Relaxed structures from a DFT study of a free-standing 1.18 nm thick (001) film of NbAs (I41md); 8 atomic layers, unlike faces with the top one Nb-terminated, with 8.3 N atoms/nm² adsorbed in an ordered layer on the top face

They can include metastable forms, forms that only their symmetry keeps from distorting, and reference structures, such as a clean host or a free molecule. Many lattices were held, and may come from another functional.

A film (4 As, 1 N and 4 Nb atoms), relaxed in PBEsol:
9
Lattice="3.4692 0 0 0 3.4692 0 0 0 24.8" pbc="T T F"
As 0.015 1.801 7.51
Nb 1.75 0.067 8.472
As 0.015 0.062 10.43
Nb 1.75 1.795 11.396
As 1.75 0.059 13.333
Nb 0.015 1.802 14.304
As 1.75 2.096 16.213
Nb 0.015 0.371 17.348
N 1.749 0.681 18.249

A film (4 As, 1 N and 4 Nb atoms), relaxed in PBEsol:
9
Lattice="3.4692 0 0 0 3.4692 0 0 0 24.8" pbc="T T F"
As 3.467 1.743 7.549
Nb 1.732 0.008 8.502
As 3.463 0.009 10.462
Nb 1.727 1.744 11.426
As 1.709 0.009 13.366
Nb 3.443 1.744 14.313
As 1.707 1.738 16.233
Nb 3.443 0.003 17.417
N 1.708 3.468 18.385

A film (4 As, 1 N and 4 Nb atoms), relaxed in PBEsol:
9
Lattice="3.4692 0 0 0 3.4692 0 0 0 24.8" pbc="T T F"
As 0.019 1.737 7.51
Nb 1.753 0.002 8.463
As 0.018 3.456 10.422
Nb 1.752 1.719 11.387
As 1.749 3.449 13.325
Nb 0.014 1.718 14.277
As 1.747 1.819 16.198
Nb 0.011 0.094 17.373
N 1.745 0.232 18.327

A film (4 As, 1 N and 4 Nb atoms), relaxed in PBEsol:
9
Lattice="3.4692 0 0 0 3.4692 0 0 0 24.8" pbc="T T F"
As 0.015 1.74 7.526
Nb 1.75 0.005 8.482
As 0.015 0.005 10.437
Nb 1.75 1.74 11.393
As 1.75 0.005 13.341
Nb 0.015 1.74 14.287
As 1.75 1.74 16.195
Nb 0.015 0.005 17.35
N 0.015 1.74 18.309

A film (4 As, 1 N and 4 Nb atoms), relaxed in r2SCAN:
9
Lattice="3.4692 0 0 0 3.4692 0 0 0 24.8" pbc="T T F"
As 0.015 1.74 7.393
Nb 1.75 0.005 8.394
As 0.015 0.005 10.374
Nb 1.75 1.74 11.367
As 1.75 0.005 13.338
Nb 0.015 1.74 14.324
As 1.75 1.74 16.243
Nb 0.015 0.005 17.46
N 0.015 1.74 18.425
